Relaxed structures: C2/m ZnV2O6(001) on P3221 SiO2(01-11)

4 cells of ZnV2O6(001) on 2 of SiO2(01-11), with [1-30] along [1-213]; the film is strained by +5.0% and −1.3% in the plane and −1.3% along its normal. The learned potential PET-MAD placed the film on the substrate, for up to three pairs of terminations. DFT then relaxed up to 6 Å on each side of the interface, with the rest of the substrate held and the rest of the film rigid, and the same atoms of each slab alone.

The interface (168 O, 36 Si, 32 V and 16 Zn atoms), relaxed in r2SCAN+rVV10:
252
Lattice="-2.437 6.8404 0 -9.748 0 0 0 0 57.6" pbc="T T F"
O -11.077 5.478 7.087
O -6.203 5.478 7.087
O -7.939 3.472 7.886
O -3.066 3.472 7.886
Si -7.017 4.816 8.201
Si -2.143 4.816 8.201
O -9.861 1.616 8.351
O -4.987 1.616 8.351
Si -8.438 2.265 8.771
Si -3.564 2.265 8.771
O -7.445 0.99 8.9
O -2.571 0.99 8.9
O -8.102 5.864 8.99
O -3.228 5.864 8.99
Si -5.941 0.562 9.057
Si -1.067 0.562 9.057
O -11.042 4.306 9.559
O -6.168 4.306 9.559
O -8.648 2.708 10.332
O -3.774 2.708 10.332
O -5.596 0.84 11.002
O -0.722 0.84 11.002
Si -11.028 4.703 11.091
Si -6.154 4.703 11.091
O -10.036 5.973 11.374
O -5.162 5.973 11.374
Si -9.575 2.236 11.524
Si -4.701 2.236 11.524
O -7.569 5.136 11.725
O -2.695 5.136 11.725
Si -8.588 6.329 11.945
Si -3.714 6.329 11.945
O -10.605 3.386 11.953
O -5.731 3.386 11.953
O -8.641 1.922 12.78
O -3.767 1.922 12.78
O -8.641 6.646 13.52
O -3.767 6.646 13.52
Si -8.616 2.183 14.375
Si -3.742 2.183 14.375
O -10.51 5.115 14.524
O -5.636 5.115 14.524
O -7.656 3.445 14.696
O -2.782 3.445 14.696
Si -9.575 6.402 14.811
Si -4.701 6.402 14.811
O -10.093 2.519 14.926
O -5.219 2.519 14.926
O -8.073 0.849 15.098
O -3.199 0.849 15.098
Si -11.053 3.78 15.246
Si -6.179 3.78 15.246
O -8.641 6.158 16.101
O -3.767 6.158 16.101
O -11.078 4.042 16.842
O -6.204 4.042 16.842
Si -8.616 6.419 17.697
Si -3.742 6.419 17.697
O -8.073 2.51 17.845
O -3.199 2.51 17.845
O -5.219 0.84 18.017
O -0.345 0.84 18.017
Si -7.138 3.797 18.132
Si -2.264 3.797 18.132
O -10.093 6.755 18.247
O -5.219 6.755 18.247
O -8.073 5.085 18.42
O -3.199 5.085 18.42
Si -8.616 1.176 18.568
Si -3.742 1.176 18.568
O -6.204 3.553 19.423
O -1.33 3.553 19.423
O -8.641 1.437 20.164
O -3.767 1.437 20.164
Si -11.056 3.805 21.026
Si -6.176 3.827 21.025
O -8.09 6.75 21.029
O -3.207 6.737 21.153
O -10.103 5.082 21.263
O -5.196 5.07 21.348
Si -4.74 1.182 21.435
Si -9.57 1.171 21.456
O -7.665 4.173 21.529
O -2.772 4.149 21.605
O -10.491 2.474 21.741
O -5.673 2.466 21.715
Si -8.63 5.441 21.799
Si -3.729 5.419 21.932
O -8.614 0.867 22.712
O -3.915 0.89 22.785
O -8.683 5.779 23.367
O -3.728 5.751 23.523
O -5.641 4.181 24.134
Si -8.57 1.183 24.302
O -10.558 4.175 24.322
Si -3.801 1.211 24.376
O -2.756 2.432 24.534
O -7.628 2.465 24.53
Si -9.558 5.408 24.672
O -10.065 1.556 24.779
Si -4.738 5.396 24.75
O -5.193 1.713 25.04
Si -1.293 2.82 25.059
Si -6.215 2.994 25.088
O -10.435 6.718 25.081
O -5.691 6.69 25.086
O -8.543 4.968 25.82
O -3.988 4.901 26.111
O -6.38 3.711 26.531
O -1.303 3.072 26.669
V -7.523 5.117 27.299
O -8.765 1.479 27.396
O -8.285 6.791 27.586
V -4.578 4.403 27.781
V -10.349 2.059 27.936
V -7.431 0.499 28.163
O -1.63 0.805 28.24
O -5.934 5.479 28.195
O -4.672 2.816 28.261
O -8.256 4.174 28.362
O -10.621 5.969 28.629
O -3.443 4.983 28.937
O -10.277 2.979 29.347
O -7.112 1.512 29.469
Zn -11.36 4.643 29.772
Zn -4.275 6.627 29.871
Zn -5.196 1.96 30
Zn -8.209 3.351 30.124
O -9.788 0.334 30.615
O -3.194 1.903 30.577
O -6.194 3.69 30.64
O -9.016 5.255 30.682
O -4.978 5.866 31.518
O -5.564 0.731 31.578
O -1.99 4.098 31.577
O -8.658 2.474 31.759
V -2.719 2.627 31.998
V -8.738 6.125 32.045
V -9.378 0.972 32.073
V -5.725 4.448 32.063
O -10.419 6.714 32.544
O -1.323 1.574 32.56
O -4.348 3.311 32.554
O -7.318 5.07 32.643
O -3.486 1.196 33.324
O -6.533 2.906 33.324
O -9.579 4.616 33.324
O -2.877 6.326 33.324
V -2.088 0.089 33.844
V -5.134 1.799 33.844
V -8.181 3.509 33.844
V -11.227 5.219 33.844
O -5.853 0.316 34.252
O -8.899 2.026 34.252
O -2.197 3.736 34.252
O -5.244 5.446 34.252
O -1.7 0.859 35.276
O -4.747 2.569 35.276
O -7.793 4.279 35.276
O -10.839 5.989 35.276
Zn -9.37 1.093 35.918
Zn -2.669 2.803 35.918
Zn -5.715 4.513 35.918
Zn -8.761 6.223 35.918
O -7.282 1.317 36.557
O -10.328 3.028 36.557
O -3.626 4.738 36.557
O -6.673 6.448 36.557
O -0.086 0.154 37.583
O -3.132 1.864 37.583
O -6.178 3.574 37.583
O -9.224 5.285 37.583
V -3.848 0.379 37.99
V -6.894 2.089 37.99
V -9.94 3.799 37.99
V -3.239 5.51 37.99
O -5.497 0.984 38.509
O -8.543 2.694 38.509
O -1.841 4.404 38.509
O -4.887 6.114 38.509
O -7.703 0.559 39.24
O -1.002 2.269 39.24
O -4.048 3.979 39.24
O -7.094 5.689 39.24
V -9.351 1.162 39.76
V -2.65 2.872 39.76
V -5.696 4.582 39.76
V -8.742 6.292 39.76
O -3.368 1.389 40.168
O -6.414 3.099 40.168
O -9.46 4.809 40.168
O -2.759 6.519 40.168
O -5.917 0.222 41.193
O -8.963 1.932 41.193
O -2.262 3.642 41.193
O -5.308 5.353 41.193
Zn -3.839 0.456 41.835
Zn -6.886 2.166 41.835
Zn -9.932 3.876 41.835
Zn -3.23 5.586 41.835
O -1.751 0.681 42.474
O -4.797 2.391 42.474
O -7.843 4.101 42.474
O -10.89 5.811 42.474
O -7.349 1.227 43.499
O -10.395 2.938 43.499
O -3.693 4.648 43.499
O -6.739 6.358 43.499
V -1.363 1.452 43.906
V -4.409 3.163 43.906
V -7.455 4.873 43.906
V -10.502 6.583 43.906
O -9.713 0.347 44.425
O -3.012 2.057 44.425
O -6.058 3.767 44.425
O -9.104 5.477 44.425
O -5.218 1.632 45.156
O -8.265 3.342 45.156
O -11.311 5.052 45.156
O -4.609 6.762 45.156
V -3.818 0.545 45.69
V -6.864 2.256 45.69
V -9.911 3.966 45.69
V -3.209 5.676 45.69
O -7.602 0.792 46.119
O -0.9 2.502 46.119
O -3.946 4.213 46.119
O -6.992 5.923 46.119
O -3.406 1.296 47.103
O -6.452 3.006 47.103
O -9.499 4.716 47.103
O -2.797 6.426 47.103
Zn -1.399 1.609 47.784
Zn -4.445 3.32 47.784
Zn -7.491 5.03 47.784
Zn -10.537 6.74 47.784
O -9.129 1.705 48.53
O -2.427 3.415 48.53
O -5.473 5.125 48.53
O -8.519 6.836 48.53
O -1.838 0.521 49.351
O -4.884 2.232 49.351
O -7.93 3.942 49.351
O -10.977 5.652 49.351
V -5.618 0.869 49.878
V -8.664 2.579 49.878
V -1.962 4.289 49.878
V -5.008 5.999 49.878
O -7.25 1.533 50.519
O -10.297 3.243 50.519
O -3.595 4.953 50.519
O -6.641 6.663 50.519

The strained slab of C2/m ZnV2O6(001) alone (96 O, 32 V and 16 Zn atoms), relaxed in r2SCAN+rVV10:
144
Lattice="-2.437 6.8404 0 -9.748 0 0 0 0 38.4" pbc="T T F"
O -8.987 1.695 7.564
O -2.284 3.405 7.564
O -5.33 5.115 7.564
O -8.377 6.826 7.566
V -7.575 0.643 8.198
V -0.873 2.352 8.197
V -3.919 4.063 8.197
V -6.965 5.773 8.198
O -1.612 0.985 8.71
O -4.658 2.695 8.709
O -7.703 4.405 8.71
O -10.75 6.115 8.711
O -7.114 1.503 9.554
O -10.161 3.212 9.553
O -3.458 4.921 9.553
O -6.504 6.631 9.554
Zn -5.087 1.626 10.295
Zn -8.133 3.336 10.295
Zn -11.176 5.04 10.293
Zn -4.475 6.752 10.293
O -9.79 0.214 10.964
O -3.089 1.924 10.964
O -6.133 3.632 10.964
O -9.178 5.341 10.964
O -5.597 0.726 11.951
O -8.643 2.436 11.952
O -1.941 4.146 11.952
O -4.987 5.856 11.952
V -9.377 0.973 12.379
V -2.675 2.683 12.379
V -5.721 4.394 12.38
V -8.767 6.103 12.379
O -1.279 1.597 12.909
O -4.325 3.308 12.91
O -7.371 5.017 12.909
O -10.418 6.727 12.908
O -3.485 1.186 13.653
O -6.531 2.896 13.653
O -9.578 4.606 13.653
O -2.876 6.316 13.653
V -2.087 0.079 14.174
V -5.133 1.789 14.174
V -8.179 3.499 14.174
V -11.226 5.21 14.174
O -5.852 0.306 14.582
O -8.898 2.016 14.582
O -2.196 3.726 14.582
O -5.242 5.436 14.582
O -1.699 0.85 15.606
O -4.745 2.56 15.606
O -7.791 4.27 15.606
O -10.838 5.98 15.606
Zn -9.369 1.083 16.248
Zn -2.667 2.793 16.248
Zn -5.714 4.503 16.248
Zn -8.76 6.214 16.248
O -7.281 1.308 16.887
O -10.327 3.018 16.887
O -3.625 4.728 16.887
O -6.671 6.438 16.887
O -0.084 0.145 17.913
O -3.131 1.855 17.913
O -6.177 3.565 17.913
O -9.223 5.275 17.913
V -3.846 0.37 18.32
V -6.893 2.08 18.32
V -9.939 3.79 18.32
V -3.237 5.5 18.32
O -5.495 0.974 18.839
O -8.541 2.684 18.839
O -1.84 4.394 18.839
O -4.886 6.104 18.839
O -7.702 0.549 19.57
O -1 2.259 19.57
O -4.046 3.969 19.57
O -7.093 5.679 19.57
V -9.35 1.152 20.09
V -2.648 2.862 20.09
V -5.694 4.573 20.09
V -8.741 6.283 20.09
O -3.367 1.379 20.498
O -6.413 3.089 20.498
O -9.459 4.799 20.498
O -2.758 6.509 20.498
O -5.916 0.213 21.523
O -8.962 1.923 21.523
O -2.26 3.633 21.523
O -5.307 5.343 21.523
Zn -3.838 0.446 22.165
Zn -6.884 2.156 22.165
Zn -9.931 3.867 22.165
Zn -3.229 5.577 22.165
O -1.749 0.671 22.804
O -4.796 2.381 22.804
O -7.842 4.091 22.804
O -10.888 5.801 22.804
O -7.348 1.218 23.829
O -10.394 2.928 23.829
O -3.692 4.638 23.829
O -6.738 6.348 23.829
V -1.362 1.443 24.236
V -4.408 3.153 24.236
V -7.454 4.863 24.236
V -10.5 6.573 24.236
O -9.712 0.337 24.755
O -3.01 2.047 24.755
O -6.056 3.757 24.755
O -9.103 5.468 24.755
O -5.217 1.622 25.486
O -8.263 3.332 25.486
O -11.31 5.042 25.486
O -4.608 6.753 25.486
V -3.817 0.536 26.02
V -6.863 2.246 26.02
V -9.909 3.956 26.02
V -3.208 5.666 26.02
O -7.6 0.783 26.449
O -0.899 2.493 26.449
O -3.945 4.203 26.449
O -6.991 5.913 26.449
O -3.405 1.286 27.433
O -6.451 2.996 27.433
O -9.497 4.706 27.433
O -2.796 6.416 27.433
Zn -1.397 1.6 28.114
Zn -4.443 3.31 28.114
Zn -7.49 5.02 28.114
Zn -10.536 6.73 28.114
O -9.127 1.696 28.86
O -2.425 3.406 28.86
O -5.472 5.116 28.86
O -8.518 6.826 28.86
O -1.837 0.512 29.681
O -4.883 2.222 29.681
O -7.929 3.932 29.681
O -10.975 5.642 29.681
V -5.616 0.859 30.208
V -8.662 2.569 30.208
V -1.961 4.279 30.208
V -5.007 5.989 30.208
O -7.249 1.523 30.849
O -10.295 3.233 30.849
O -3.594 4.943 30.849
O -6.64 6.653 30.849
